Relaxed structures: P63/mmc Nb2AlC(0001) on P-4m2 AlInP2(112) [zincblende (110)]

11 cells of Nb2AlC(0001) on 2 of AlInP2(112), with [5-4-10] along [11-1]; the film is strained by +2.8% and −3.4% in the plane and +0.5% along its normal. The learned potential PET-MAD placed the film on the substrate, for up to three pairs of terminations. DFT then relaxed up to 6 Å on each side of the interface, with the rest of the substrate held and the rest of the film rigid, and the same atoms of each slab alone.

The strained slab of P63/mmc Nb2AlC(0001) alone (22 Al, 22 C and 44 Nb atoms), relaxed in r2SCAN+rVV10:
88
Lattice="0 8.0216 0 -11.3126 0 0 0 0 25.6" pbc="T T F"
Nb -10.328 0.511 6.961
Nb -2.101 1.24 6.961
Nb -5.187 1.969 6.961
Nb -8.272 2.698 6.961
Nb -0.044 3.428 6.961
Nb -3.13 4.157 6.961
Nb -6.215 4.886 6.961
Nb -9.3 5.615 6.961
Nb -1.073 6.344 6.961
Nb -4.158 7.074 6.961
Nb -7.243 7.803 6.961
C -5.519 0.268 8.15
C -8.604 0.997 8.15
C -0.377 1.726 8.151
C -3.463 2.455 8.151
C -6.548 3.184 8.15
C -9.633 3.913 8.15
C -1.406 4.643 8.151
C -4.491 5.372 8.151
C -7.576 6.102 8.151
C -10.662 6.831 8.15
C -2.434 7.56 8.151
Nb -0.709 0.023 9.414
Nb -3.794 0.752 9.414
Nb -6.88 1.481 9.414
Nb -9.965 2.21 9.414
Nb -1.737 2.94 9.414
Nb -4.823 3.669 9.414
Nb -7.908 4.398 9.414
Nb -10.993 5.127 9.414
Nb -2.766 5.856 9.414
Nb -5.851 6.586 9.414
Nb -8.936 7.315 9.414
Al -10.303 0.46 11.661
Al -2.075 1.189 11.661
Al -5.16 1.919 11.661
Al -8.246 2.648 11.661
Al -0.018 3.377 11.661
Al -3.104 4.106 11.661
Al -6.189 4.836 11.661
Al -9.274 5.565 11.661
Al -1.047 6.294 11.661
Al -4.132 7.023 11.661
Al -7.217 7.753 11.661
Nb -3.795 0.717 13.901
Nb -6.88 1.446 13.901
Nb -9.966 2.175 13.901
Nb -1.738 2.904 13.901
Nb -4.824 3.634 13.901
Nb -7.909 4.363 13.901
Nb -10.994 5.092 13.901
Nb -2.767 5.821 13.901
Nb -5.852 6.55 13.901
Nb -8.937 7.28 13.901
Nb -0.71 8.009 13.901
C -5.511 0.242 15.158
C -8.597 0.972 15.158
C -0.369 1.701 15.158
C -3.455 2.43 15.158
C -6.54 3.159 15.158
C -9.625 3.889 15.158
C -1.398 4.618 15.158
C -4.483 5.347 15.158
C -7.568 6.076 15.158
C -10.654 6.806 15.158
C -2.426 7.535 15.158
Nb -10.315 0.502 16.399
Nb -2.087 1.231 16.399
Nb -5.173 1.96 16.399
Nb -8.258 2.689 16.399
Nb -0.031 3.419 16.399
Nb -3.116 4.148 16.399
Nb -6.201 4.877 16.399
Nb -9.287 5.606 16.399
Nb -1.059 6.336 16.399
Nb -4.144 7.065 16.399
Nb -7.23 7.794 16.399
Al -0.714 0.038 18.621
Al -3.799 0.768 18.621
Al -6.884 1.497 18.621
Al -9.969 2.226 18.621
Al -1.742 2.955 18.621
Al -4.827 3.685 18.621
Al -7.912 4.414 18.621
Al -10.998 5.143 18.621
Al -2.77 5.872 18.621
Al -5.856 6.602 18.621
Al -8.941 7.331 18.621
